Relaxed surfaces of La4Ti3O12 (R-3)

Miller indices refer to the conventional cell with roughly a = 5.6 Å, c = 26.2 Å. A slab's termination, or an adsorbate's site, needn't be the most stable one. Unless it was free, the lattice is the bulk crystal's, which may come from another functional.

A (0001) slab with La2TiO8 beyond the crystal's formula (6 La, 20 O and 4 Ti atoms, net moment 2 μB), relaxed in r2SCAN:
30
Lattice="5.5623 0 0 -2.7811 4.8171 0 0 0 30.7856" pbc="T T F"
O -0.412 1.579 8.277
O 0.33 1.44 9.36
La 3.001 1.543 9.815
O 1.27 4.266 10.116
O -1.572 3.638 10.163
Ti -2.745 4.756 10.976
O 1.531 1.1 11.712
O 4.238 1.384 11.911
La 0.068 3.285 12.147
O 2.545 3.672 12.441
Ti 2.816 1.718 13.336
O 3.069 0.041 14.058
O 1.18 2.14 14.187
O -1.533 2.715 14.299
La -0.003 0.039 14.608
La 0.003 3.173 16.177
O 1.533 0.496 16.487
O 4.382 1.071 16.599
O 2.494 3.17 16.727
Ti 2.746 1.494 17.449
O 0.236 4.357 18.345
La 2.713 4.744 18.639
O 1.324 1.828 18.875
O 4.032 2.111 19.074
Ti -0.036 3.273 19.809
O -1.209 4.391 20.623
O 1.511 3.762 20.67
La 2.561 1.668 20.97
O -0.33 1.771 21.425
O 0.412 1.632 22.508

A (0001) slab with La4TiO12 beyond the crystal's formula (16 La, 48 O and 10 Ti atoms), relaxed in r2SCAN:
74
Lattice="5.5623 0 0 0 9.6342 0 0 0 35.2777" pbc="T T F"
O 1.829 7.962 9.266
O 4.889 0.724 9.562
O 2.551 6.945 9.997
La 2.926 1.79 10.13
O 1.691 3.999 10.106
O 1.872 9.147 10.086
La 0.114 6.005 10.221
O 4.394 4.043 10.401
Ti 5.524 0.08 11.102
Ti 2.844 4.629 11.397
O 0.125 7.958 11.705
O 1.167 1.254 11.854
O 3.93 0.552 11.995
O 3.95 6.036 12.053
O 1.172 5.425 12.215
La 2.735 8.021 12.311
O 3.047 3.107 12.356
La 0.036 3.235 12.508
La 5.532 6.499 14.056
La 2.775 1.537 14.17
O 1.488 9.089 14.278
O 5.172 1.638 14.436
O 4.266 8.558 14.39
O 1.548 3.663 14.518
O 4.41 4.408 14.456
O 2.394 6.457 14.488
Ti 5.54 9.62 15.232
Ti 2.787 4.831 15.267
La 2.765 8.024 16.43
O 1.3 1.025 16.485
La 0.023 3.201 16.451
O 3.152 3.175 16.538
O 0.323 7.989 16.496
O 4.034 0.485 16.581
O 3.994 5.911 16.593
O 1.259 5.331 16.651
Ti 2.8 1.615 17.643
Ti 5.543 6.413 17.635
O 1.522 2.698 18.626
O 4.35 2.118 18.684
O 5.191 4.854 18.739
O 4.31 7.543 18.697
La 0.016 0.004 18.847
O 2.458 0.04 18.782
La 2.758 4.828 18.827
O 1.481 7.003 18.793
Ti 5.556 3.198 20.011
Ti 2.804 8.042 20.046
O 0.387 1.571 20.79
O 3.933 3.621 20.822
O 1.233 4.365 20.759
O 3.171 6.39 20.842
O 4.077 9.105 20.888
O 1.293 8.573 21
La 0.006 6.492 21.108
La 2.811 1.529 21.222
La 2.745 4.793 22.77
O 5.297 4.922 22.922
La 0.046 0.008 22.967
O 1.609 2.604 23.063
O 4.393 1.993 23.224
O 4.414 7.477 23.283
O 1.615 6.774 23.424
O 2.656 0.07 23.573
Ti 5.499 3.4 23.881
Ti 2.819 7.948 24.176
O 3.949 3.985 24.877
La 2.667 2.024 25.057
La 5.417 6.239 25.148
O 1.09 4.03 25.172
O 0.909 8.515 25.191
O 0.23 1.083 25.281
O 3.455 7.304 25.716
O 0.952 0.067 26.012

A (0001) slab (8 La, 24 O and 6 Ti atoms), relaxed in r2SCAN:
38
Lattice="5.5623 0 0 -2.7811 4.8171 0 0 0 31.4035" pbc="T T F"
La 0 0 8.07
O -1.142 2.021 8.103
O 1.602 2.817 8.103
O -0.459 4.796 8.103
Ti 0 3.211 8.893
La 2.781 1.606 10.034
O 0.355 1.573 10.233
O -1.596 3.723 10.233
O 1.241 4.338 10.233
Ti 0 0 11.369
O 1.551 0.505 12.421
O 4.349 1.091 12.421
O 2.443 3.221 12.421
La 0 3.211 12.522
Ti 2.781 1.606 13.718
O 1.18 2.097 14.534
O -1.555 2.747 14.534
O 0.375 4.791 14.534
La 0 0 14.852
La 0 3.211 16.551
O 1.555 0.464 16.87
O 4.382 1.115 16.87
O 2.406 3.238 16.87
Ti 2.781 1.606 17.686
La 0 0 18.881
O 1.213 2.121 18.982
O -1.551 2.706 18.982
O 0.338 4.807 18.982
Ti 0 3.211 20.034
O -0.355 1.638 21.171
O 1.54 3.691 21.171
O -1.185 4.305 21.171
La 2.781 1.606 21.37
Ti 0 0 22.511
O 3.961 0.394 23.301
O 1.142 1.19 23.301
La 0 3.211 23.334
O 3.241 3.233 23.301

A (0001) slab with La2Ti3O14 beyond the crystal's formula (14 La, 50 O and 12 Ti atoms), relaxed in r2SCAN:
76
Lattice="5.5623 0 0 0 9.6342 0 0 0 35.4449" pbc="T T F"
O 1.919 5.214 8.374
O 1.666 5.892 9.384
O 0.429 2.349 9.714
La 2.585 1.637 9.925
O 2.94 6.448 10.034
O 1.37 9.09 10.218
O 3.972 9.346 10.278
O 3.67 3.694 10.409
Ti 2.744 8.203 10.927
Ti 5.273 3.193 11.104
O 1.649 2.606 12.076
La 5.541 9.47 12.108
O 4.433 1.975 12.248
La 2.756 4.968 12.215
O 5.404 4.747 12.262
O 1.479 7.069 12.296
O 4.21 7.399 12.263
O 2.498 9.563 12.484
Ti 5.545 6.474 13.268
Ti 2.699 1.607 13.379
O 3.063 3.309 14.297
O 1.185 1.194 14.437
O 3.96 5.872 14.378
O 0.213 8.102 14.375
O 1.167 5.432 14.479
La 2.76 8.055 14.54
O 3.922 0.649 14.579
La 5.521 3.274 14.589
Ti 5.512 0.034 15.75
Ti 2.767 4.853 15.72
O 1.553 3.681 16.523
O 4.365 4.327 16.542
O 1.576 9.145 16.506
O 5.199 1.653 16.621
O 2.426 6.461 16.574
O 4.319 8.514 16.574
La 2.767 1.601 16.867
La 0.003 6.437 16.858
La 5.559 3.197 18.587
La 2.795 8.033 18.578
O 0.363 7.981 18.824
O 3.986 0.489 18.939
O 1.243 1.12 18.871
O 3.137 3.173 18.871
O 1.198 5.307 18.903
O 4.009 5.953 18.921
Ti 2.795 4.782 19.725
Ti 0.05 9.6 19.695
La 2.802 1.579 20.905
La 0.041 6.361 20.856
O 1.64 8.985 20.866
O 4.395 4.202 20.966
O 4.377 8.441 21.008
O 5.35 1.532 21.07
O 1.603 3.762 21.067
O 2.499 6.325 21.148
Ti 2.864 8.027 22.066
Ti 0.018 3.16 22.177
O 3.064 0.071 22.961
O 4.083 2.566 23.149
O 1.353 2.235 23.182
La 2.806 4.666 23.23
O 0.158 4.887 23.183
O 1.129 7.659 23.197
La 0.021 0.165 23.337
O 3.913 7.028 23.369
Ti 0.289 6.441 24.34
Ti 2.818 1.432 24.518
O 1.893 5.94 25.036
O 1.59 0.289 25.167
O 4.192 0.544 25.227
O 2.623 3.186 25.411
La 2.977 7.998 25.519
O 5.133 7.285 25.731
O 3.896 3.742 26.061
O 3.644 4.421 27.071

A (0001) slab with La2Ti3O14 beyond the crystal's formula (14 La, 50 O and 12 Ti atoms, net moment 2 μB), relaxed in r2SCAN:
76
Lattice="5.5623 0 0 0 9.6342 0 0 0 35.4449" pbc="T T F"
O 1.942 5.457 8.199
O 1.633 6.021 9.245
O 0.46 2.417 9.688
La 2.59 1.635 9.945
O 2.913 6.456 10.062
O 1.373 9.101 10.224
O 3.981 9.348 10.28
O 3.67 3.698 10.4
Ti 2.75 8.206 10.928
Ti 5.276 3.204 11.097
O 1.642 2.598 12.079
La 5.542 9.467 12.117
O 4.431 1.973 12.231
O 5.413 4.751 12.249
La 2.754 4.98 12.2
O 1.473 7.08 12.313
O 4.205 7.395 12.258
O 2.503 9.564 12.488
Ti 5.544 6.473 13.274
Ti 2.701 1.608 13.379
O 3.065 3.306 14.297
O 1.19 1.191 14.442
O 3.948 5.868 14.369
O 0.202 8.098 14.383
O 1.155 5.428 14.482
La 2.76 8.057 14.541
O 3.931 0.65 14.576
La 5.522 3.269 14.588
Ti 2.768 4.851 15.717
Ti 5.51 0.034 15.753
O 1.554 3.679 16.522
O 4.366 4.328 16.54
O 1.575 9.142 16.506
O 5.199 1.654 16.622
O 2.426 6.459 16.572
O 4.315 8.518 16.579
La 2.765 1.6 16.866
La 0.004 6.438 16.859
La 5.558 3.196 18.586
La 2.797 8.034 18.579
O 0.364 7.98 18.823
O 3.987 0.492 18.938
O 1.247 1.116 18.866
O 3.136 3.175 18.873
O 1.197 5.306 18.905
O 4.009 5.955 18.923
Ti 2.794 4.783 19.728
Ti 0.052 9.6 19.692
La 2.803 1.577 20.904
La 0.04 6.365 20.857
O 1.631 8.984 20.869
O 4.407 4.206 20.963
O 4.372 8.444 21.003
O 5.361 1.537 21.062
O 1.614 3.766 21.076
O 2.497 6.328 21.148
Ti 2.861 8.026 22.065
Ti 0.018 3.161 22.171
O 3.059 0.07 22.957
O 4.089 2.555 23.132
O 1.357 2.239 23.187
La 2.808 4.655 23.245
O 0.15 4.883 23.196
O 1.132 7.661 23.214
La 0.021 0.167 23.327
O 3.92 7.036 23.366
Ti 0.287 6.43 24.348
Ti 2.812 1.428 24.517
O 1.893 5.936 25.045
O 1.581 0.286 25.165
O 4.189 0.533 25.221
O 2.649 3.178 25.383
La 2.973 7.999 25.5
O 5.102 7.217 25.757
O 3.929 3.613 26.2
O 3.62 4.177 27.246
